Crystal record: RbAlHf2S4O2 (Cmmm)

This crystal was derived from RbAlHf2O6 (P4/mmm; itself a randomly generated crystal) by replacing 66.7% of the O by S in an ordered pattern.

How was it computed?
PBE: plane-wave DFT (VASP), gave the structure
HSE06@PBE: hybrid DFT (GPAW), at the PBE geometry
SevenNet-l3i5+D3(BJ): machine-learned potential, relaxed for itself

Computing times, on virtual CPUs of a shared server
Method | k-points | One run
PBE (VASP) | 4×4×6 | not given
mBJ (VASP) | 4×4×6 | not given
HSE06@PBE (GPAW) | 3×3×4 | 4.5 min on 4 CPUs
SevenNet-l3i5+D3(BJ) | n/a | under 1 s on 1 CPU
One run is the wall time to compute the 10-atom cell from scratch, at fixed geometry with those k-points, plus any analysis of its bands, orbitals and charges, which differs between methods.

The cell's proportions changed by 29% as it relaxed. A machine-learned potential finds that this structure, once disturbed, distorts and gains at least 48 meV per atom. The formation energy's elemental references include the S8 molecule.

Where are the atoms?
data_RbAlHf2S4O2
_symmetry_space_group_name_H-M 'Cmmm'
_symmetry_Int_Tables_number 65
_cell_length_a 8.118
_cell_length_b 10.163
_cell_length_c 5.069
_cell_angle_alpha 90
_cell_angle_beta 90
_cell_angle_gamma 90
loop_
_atom_site_label
_atom_site_fract_x
_atom_site_fract_y
_atom_site_fract_z
S1 0.25 0.25 0.5
S2 0.2814 0 0
O1 0 0.1839 0
Al1 0 0 0
Rb1 0 0.5 0.5
Hf1 0.25 0.25 0

What does the calculation predict?
Band gap (eV): PBE gives 0.58, HSE06@PBE gives 1.53
Formation energy (eV/atom): PBE gives −1.760, SevenNet-l3i5+D3(BJ) gives −1.862
Volume per atom (Å³): PBE gives 20.91, SevenNet-l3i5+D3(BJ) gives 20.42
Bulk modulus (GPa): SevenNet-l3i5+D3(BJ) gives 92

In PBE the gap is indirect; the valence edge is mainly S p; the conduction edge is mainly Hf d. Local-orbital LDA in the program SIESTA disagrees on the band gap, giving 0.18 eV.

What is known of its stability?
At 0 K, SevenNet-l3i5+D3(BJ) finds it unstable, with imaginary vibration at the zone centre (down to 76i cm⁻¹).